Relaxed structures from a DFT study of the reaction F* + H* → HF (ligand's removal by adsorbed hydrogen; following HF → F* + H*) on bare Ru(0001)

They can include metastable forms and reference structures, such as a clean host or a free molecule. Learned potentials proposed many of the starting structures, and made any amorphous part.

A slab (FHRu64), relaxed in r2SCAN+rVV10 with the first 32 atoms held:
66
Lattice="10.788 0 0 -5.394 9.3427 0 0 0 20" pbc="T T F"
Ru 0 1.557 6
Ru 2.697 1.557 6
Ru 5.394 1.557 6
Ru 8.091 1.557 6
Ru -1.348 3.893 6
Ru 1.349 3.893 6
Ru 4.046 3.893 6
Ru 6.743 3.893 6
Ru -2.697 6.229 6
Ru 0 6.229 6
Ru 2.697 6.229 6
Ru 5.394 6.229 6
Ru -4.045 8.564 6
Ru -1.348 8.564 6
Ru 1.349 8.564 6
Ru 4.046 8.564 6
Ru 1.349 0.779 8.126
Ru 4.045 0.779 8.126
Ru 6.743 0.779 8.126
Ru 9.44 0.779 8.126
Ru 0 3.114 8.126
Ru 2.697 3.114 8.126
Ru 5.394 3.114 8.126
Ru 8.091 3.114 8.126
Ru -1.348 5.45 8.126
Ru 1.349 5.45 8.126
Ru 4.046 5.45 8.126
Ru 6.743 5.45 8.126
Ru -2.697 7.786 8.126
Ru 0 7.786 8.126
Ru 2.697 7.786 8.126
Ru 5.394 7.786 8.126
Ru 2.694 1.555 10.244
Ru 5.39 1.558 10.25
Ru -1.355 3.892 10.241
Ru -0.005 6.237 10.238
Ru 5.398 6.229 10.243
Ru 0 1.555 10.268
Ru 8.092 1.559 10.251
Ru 1.351 3.889 10.25
Ru 4.039 3.894 10.26
Ru 6.742 3.897 10.251
Ru -2.703 6.233 10.269
Ru 2.695 6.229 10.279
Ru -4.045 8.567 10.259
Ru -1.35 8.564 10.256
Ru 1.346 8.562 10.253
Ru 4.04 8.566 10.255
Ru 1.352 0.769 12.302
Ru 4.046 0.785 12.303
Ru 6.737 0.782 12.3
Ru 9.432 0.771 12.3
Ru -0.021 3.128 12.308
Ru 2.728 3.088 12.321
Ru 5.4 3.109 12.304
Ru 8.059 3.099 12.293
Ru -1.336 5.438 12.303
Ru 6.727 5.449 12.3
Ru 1.322 5.458 12.33
Ru 4.07 5.457 12.323
Ru -2.706 7.798 12.304
Ru 0.003 7.822 12.3
Ru 2.699 7.811 12.306
Ru 5.391 7.789 12.302
H 2.742 4.671 13.363
F -0.103 4.659 13.946

A slab (FHRu64), relaxed in r2SCAN+rVV10 with the first 32 atoms held:
66
Lattice="10.788 0 0 -5.394 9.3427 0 0 0 20" pbc="T T F"
Ru 0 1.557 6
Ru 2.697 1.557 6
Ru 5.394 1.557 6
Ru 8.091 1.557 6
Ru -1.348 3.893 6
Ru 1.349 3.893 6
Ru 4.046 3.893 6
Ru 6.743 3.893 6
Ru -2.697 6.229 6
Ru 0 6.229 6
Ru 2.697 6.229 6
Ru 5.394 6.229 6
Ru -4.045 8.564 6
Ru -1.348 8.564 6
Ru 1.349 8.564 6
Ru 4.046 8.564 6
Ru 1.349 0.779 8.126
Ru 4.045 0.779 8.126
Ru 6.743 0.779 8.126
Ru 9.44 0.779 8.126
Ru 0 3.114 8.126
Ru 2.697 3.114 8.126
Ru 5.394 3.114 8.126
Ru 8.091 3.114 8.126
Ru -1.348 5.45 8.126
Ru 1.349 5.45 8.126
Ru 4.046 5.45 8.126
Ru 6.743 5.45 8.126
Ru -2.697 7.786 8.126
Ru 0 7.786 8.126
Ru 2.697 7.786 8.126
Ru 5.394 7.786 8.126
Ru 2.694 1.558 10.247
Ru 8.088 1.561 10.248
Ru -1.355 3.893 10.247
Ru 2.697 6.232 10.22
Ru -0.002 1.557 10.251
Ru 5.392 1.559 10.252
Ru 1.339 3.898 10.264
Ru 4.052 3.897 10.261
Ru 6.742 3.894 10.251
Ru -2.7 6.23 10.256
Ru -0.001 6.223 10.259
Ru 5.396 6.222 10.261
Ru -4.045 8.565 10.255
Ru -1.352 8.564 10.251
Ru 1.351 8.573 10.258
Ru 4.037 8.571 10.257
Ru 1.346 0.768 12.301
Ru 4.043 0.786 12.297
Ru 6.737 0.79 12.298
Ru 9.441 0.795 12.296
Ru -0.037 3.092 12.326
Ru 2.715 3.076 12.319
Ru 5.389 3.109 12.298
Ru 8.091 3.116 12.305
Ru 6.753 5.446 12.301
Ru -1.371 5.456 12.3
Ru 1.362 5.475 12.348
Ru 4.041 5.46 12.318
Ru -2.696 7.786 12.302
Ru -0.033 7.799 12.29
Ru 2.694 7.776 12.309
Ru 5.422 7.807 12.29
H 1.313 3.852 13.346
F 2.777 6.34 13.95

A slab (FHRu64), relaxed in r2SCAN+rVV10 with the first 32 atoms held:
66
Lattice="10.788 0 0 -5.394 9.3427 0 0 0 20" pbc="T T F"
Ru 0 1.557 6
Ru 2.697 1.557 6
Ru 5.394 1.557 6
Ru 8.091 1.557 6
Ru -1.348 3.893 6
Ru 1.348 3.893 6
Ru 4.045 3.893 6
Ru 6.743 3.893 6
Ru -2.697 6.228 6
Ru 0 6.228 6
Ru 2.697 6.228 6
Ru 5.394 6.228 6
Ru -4.045 8.564 6
Ru -1.348 8.564 6
Ru 1.348 8.564 6
Ru 4.045 8.564 6
Ru 1.348 0.779 8.126
Ru 4.045 0.779 8.126
Ru 6.743 0.779 8.126
Ru 9.44 0.779 8.126
Ru 0 3.114 8.126
Ru 2.697 3.114 8.126
Ru 5.394 3.114 8.126
Ru 8.091 3.114 8.126
Ru -1.348 5.45 8.126
Ru 1.348 5.45 8.126
Ru 4.045 5.45 8.126
Ru 6.743 5.45 8.126
Ru -2.697 7.786 8.126
Ru 0 7.786 8.126
Ru 2.697 7.786 8.126
Ru 5.394 7.786 8.126
Ru -1.345 3.891 10.242
Ru 1.344 3.89 10.246
Ru 6.736 3.892 10.242
Ru -2.699 6.237 10.241
Ru -1.355 8.567 10.246
Ru 4.051 8.57 10.248
Ru -0.005 1.561 10.257
Ru 2.695 1.559 10.255
Ru 5.393 1.56 10.251
Ru 8.089 1.556 10.267
Ru 4.045 3.896 10.251
Ru 0.001 6.232 10.275
Ru 2.693 6.227 10.262
Ru 5.388 6.233 10.268
Ru -4.047 8.563 10.256
Ru 1.343 8.567 10.261
Ru 1.348 0.783 12.305
Ru 4.043 0.783 12.302
Ru 6.734 0.783 12.303
Ru 9.439 0.772 12.3
Ru 0.027 3.1 12.298
Ru 2.696 3.116 12.303
Ru 5.363 3.101 12.296
Ru 8.086 3.132 12.304
Ru -1.377 5.439 12.301
Ru 1.358 5.438 12.322
Ru 4.041 5.447 12.303
Ru 6.751 5.445 12.302
Ru -2.699 7.819 12.298
Ru -0.01 7.807 12.322
Ru 2.708 7.796 12.324
Ru 5.385 7.795 12.302
H 1.352 7.009 13.386
F -2.692 4.668 13.938

A slab (FHRu64), relaxed in r2SCAN+rVV10 with the first 32 atoms held:
66
Lattice="10.788 0 0 -5.394 9.3427 0 0 0 22.5" pbc="T T F"
Ru 0 1.557 6
Ru 2.697 1.557 6
Ru 5.394 1.557 6
Ru 8.091 1.557 6
Ru -1.348 3.893 6
Ru 1.348 3.893 6
Ru 4.045 3.893 6
Ru 6.743 3.893 6
Ru -2.697 6.228 6
Ru 0 6.228 6
Ru 2.697 6.228 6
Ru 5.394 6.228 6
Ru -4.045 8.564 6
Ru -1.348 8.564 6
Ru 1.348 8.564 6
Ru 4.045 8.564 6
Ru 1.348 0.779 8.126
Ru 4.045 0.779 8.126
Ru 6.743 0.779 8.126
Ru 9.44 0.779 8.126
Ru 0 3.114 8.126
Ru 2.697 3.114 8.126
Ru 5.394 3.114 8.126
Ru 8.091 3.114 8.126
Ru -1.348 5.45 8.126
Ru 1.348 5.45 8.126
Ru 4.045 5.45 8.126
Ru 6.743 5.45 8.126
Ru -2.697 7.786 8.126
Ru 0 7.786 8.126
Ru 2.697 7.786 8.126
Ru 5.394 7.786 8.126
Ru -1.345 3.891 10.242
Ru 1.344 3.89 10.246
Ru 6.735 3.892 10.241
Ru -2.7 6.237 10.241
Ru -1.355 8.567 10.245
Ru 4.051 8.571 10.248
Ru -0.005 1.561 10.257
Ru 2.695 1.559 10.255
Ru 5.393 1.56 10.252
Ru 8.089 1.556 10.267
Ru 4.044 3.896 10.251
Ru 0.001 6.232 10.275
Ru 2.693 6.227 10.262
Ru 5.387 6.233 10.268
Ru -4.047 8.563 10.256
Ru 1.343 8.567 10.261
Ru 1.348 0.783 12.305
Ru 4.043 0.783 12.303
Ru 6.733 0.783 12.303
Ru 9.439 0.772 12.301
Ru 0.026 3.1 12.298
Ru 2.696 3.116 12.303
Ru 5.363 3.101 12.296
Ru 8.086 3.133 12.304
Ru -1.378 5.439 12.301
Ru 1.358 5.437 12.322
Ru 4.04 5.447 12.303
Ru 6.751 5.445 12.302
Ru -2.699 7.82 12.298
Ru -0.01 7.807 12.322
Ru 2.708 7.796 12.324
Ru 5.384 7.795 12.302
H 1.353 7.008 13.386
F -2.691 4.668 13.938
